Relaxed surfaces of Co2TiGa (Fm-3m)

Miller indices refer to the conventional cell with roughly a = 5.8 Å. A slab's termination, or an adsorbate's site, needn't be the most stable one. Unless it was free, the lattice is the bulk crystal's, which may come from another functional.

A (110) slab (12 Co, 6 Ga and 6 Ti atoms), relaxed in r2SCAN:
24
Lattice="4.1638 0 0 0 5.6728 0 0 0 25.1094" pbc="T T F"
Ga 2.082 0 7.287
Co 0 1.362 7.42
Ti 2.082 2.836 7.396
Co 0 4.31 7.419
Ti 0 0 9.441
Co 2.082 1.427 9.426
Ga 0 2.836 9.417
Co 2.082 4.246 9.426
Ga 2.082 0 11.514
Co 0 1.423 11.513
Ti 2.082 2.836 11.517
Co 0 4.25 11.513
Ti 0 0 13.592
Co 2.082 1.413 13.596
Ga 0 2.836 13.595
Co 2.082 4.26 13.596
Ga 2.082 0 15.692
Co 0 1.41 15.683
Ti 2.082 2.836 15.669
Co 0 4.263 15.683
Ti 0 0 17.713
Co 2.082 1.475 17.69
Co 2.082 4.199 17.69
Ga 0 2.837 17.822

A (331) slab (32 Co, 16 Ga and 16 Ti atoms, net moment 0.7 μB), relaxed in r2SCAN:
64
Lattice="4.1638 0 0 0 17.5203 0 0 0 26.1593" pbc="T T F"
Co 0 15.758 7.526
Ga 2.082 17.099 7.698
Co 0 0.855 8.097
Ti 2.082 2.281 8.429
Ti 0 10.862 8.55
Co 0 3.699 8.786
Co 2.082 12.384 8.784
Ga 2.082 5.056 8.978
Ga 0 13.736 8.978
Co 2.082 15.141 9.302
Co 0 6.344 9.421
Ti 2.082 7.79 9.693
Ti 0 16.538 9.758
Co 2.082 0.434 10.077
Co 0 9.14 10.098
Ga 2.082 10.476 10.34
Ga 0 1.789 10.393
Co 2.082 3.156 10.727
Co 0 11.862 10.695
Ti 2.082 13.264 11.037
Ti 0 4.537 11.069
Co 2.082 5.921 11.384
Co 0 14.629 11.383
Ga 0 7.269 11.736
Ga 2.082 16.03 11.703
Co 2.082 8.636 12.037
Co 0 17.423 12.087
Ti 2.082 1.285 12.431
Ti 0 10.02 12.419
Co 2.082 11.39 12.733
Co 0 2.656 12.765
Ga 2.082 4.045 13.085
Ga 0 12.767 13.074
Co 0 5.422 13.427
Co 2.082 14.157 13.394
Ti 2.082 6.792 13.741
Ti 0 15.527 13.728
Co 0 8.176 14.123
Co 2.082 16.91 14.072
Ga 2.082 9.543 14.423
Ga 0 0.782 14.457
Co 2.082 2.183 14.776
Co 0 10.891 14.775
Ti 0 3.548 15.123
Ti 2.082 12.275 15.09
Co 0 13.656 15.432
Co 2.082 4.95 15.465
Ga 0 6.336 15.819
Ga 2.082 15.023 15.766
Co 2.082 7.672 16.061
Co 0 16.378 16.083
Ti 2.082 0.274 16.401
Ti 0 9.022 16.467
Co 2.082 10.468 16.738
Co 0 1.671 16.858
Ga 2.082 3.076 17.181
Ga 0 11.756 17.181
Co 0 4.428 17.375
Co 2.082 13.113 17.373
Ti 2.082 5.951 17.61
Ti 0 14.531 17.73
Co 2.082 15.957 18.063
Ga 0 17.233 18.462
Co 2.082 1.054 18.634

A (111) slab (16 Co, 8 Ga and 8 Ti atoms), relaxed in r2SCAN with the first 12 atoms held:
32
Lattice="4.1638 0 0 0 7.0369 0 0 0 27.2874" pbc="T T F"
Co 0 2.198 11.546
Co 2.082 5.716 11.546
Ga 2.082 3.341 12.385
Ga 0 6.86 12.385
Co 2.082 0.966 13.224
Co 0 4.485 13.224
Ti 0 2.109 14.063
Ti 2.082 5.628 14.063
Co 2.082 3.253 14.902
Co 0 6.771 14.902
Ga 2.082 0.878 15.742
Ga 0 4.396 15.742
Ti 2.082 3.447 7.484
Ti 0 6.966 7.484
Co 2.082 1.107 8.291
Co 0 4.626 8.291
Ga 0 2.267 8.951
Ga 2.082 5.785 8.951
Co 2.082 3.428 9.843
Co 0 6.947 9.843
Ti 2.082 1.048 10.713
Ti 0 4.566 10.713
Co 0 2.028 16.55
Co 2.082 5.546 16.55
Ti 2.082 3.179 17.413
Ti 0 6.698 17.413
Co 2.082 0.785 18.293
Co 0 4.304 18.293
Ga 0 1.955 19.05
Ga 2.082 5.474 19.05
Co 2.082 3.079 19.738
Co 0 6.597 19.738

A (210) slab (40 Co, 20 Ga and 20 Ti atoms), relaxed in r2SCAN:
80
Lattice="5.8885 0 0 0 12.7826 0 0 0 27.7661" pbc="T T F"
Ga 2.944 12.69 7.44
Ti 0 12.737 7.476
Co 1.347 4.581 8.142
Co 4.542 4.581 8.142
Co 1.463 10.889 8.105
Co 4.426 10.889 8.105
Ga 0 2.557 8.611
Ti 2.944 2.598 8.601
Ga 2.944 8.911 8.565
Ti 0 8.857 8.66
Co 1.458 0.628 9.303
Co 4.431 0.628 9.303
Co 1.545 6.966 9.301
Co 4.344 6.966 9.301
Ti 0 5.039 10.013
Ga 2.944 5.029 9.978
Ga 0 11.437 9.989
Ti 2.944 11.424 9.988
Co 1.502 3.074 10.617
Co 4.386 3.074 10.617
Co 1.456 9.477 10.585
Co 4.433 9.477 10.585
Ga 0 7.54 11.232
Ti 2.944 7.548 11.23
Ti 0 1.177 11.279
Ga 2.944 1.154 11.285
Co 1.468 12.008 11.94
Co 4.42 12.008 11.94
Co 1.481 5.611 11.955
Co 4.407 5.611 11.955
Ga 0 3.673 12.583
Ti 2.944 3.677 12.594
Ti 0 10.06 12.562
Ga 2.944 10.06 12.56
Co 1.471 1.742 13.243
Co 4.417 1.742 13.243
Co 1.468 8.131 13.215
Co 4.421 8.131 13.215
Ti 0 6.196 13.883
Ga 2.944 6.196 13.883
Ga 0 12.588 13.883
Ti 2.944 12.588 13.883
Co 1.471 10.65 14.524
Co 4.417 10.65 14.524
Co 1.468 4.262 14.551
Co 4.421 4.262 14.551
Ti 0 2.332 15.204
Ga 2.944 2.333 15.207
Ga 0 8.72 15.184
Ti 2.944 8.715 15.172
Co 1.468 0.384 15.826
Co 4.42 0.384 15.826
Co 1.481 6.782 15.811
Co 4.407 6.782 15.811
Ti 2.944 4.844 16.536
Ga 0 4.853 16.535
Ti 0 11.215 16.487
Ga 2.944 11.238 16.481
Co 1.502 9.319 17.15
Co 4.386 9.319 17.15
Co 1.456 2.915 17.181
Co 4.433 2.915 17.181
Ga 0 0.956 17.777
Ti 2.944 0.969 17.778
Ti 0 7.354 17.753
Ga 2.944 7.363 17.788
Co 1.545 5.426 18.465
Co 4.344 5.426 18.465
Co 1.458 11.764 18.463
Co 4.431 11.764 18.463
Ti 0 3.535 19.106
Ga 2.944 3.482 19.201
Ga 0 9.836 19.156
Ti 2.944 9.794 19.165
Co 1.347 7.812 19.624
Co 4.542 7.812 19.624
Co 1.463 1.504 19.661
Co 4.426 1.504 19.661
Ti 0 12.438 20.29
Ga 2.944 12.485 20.326
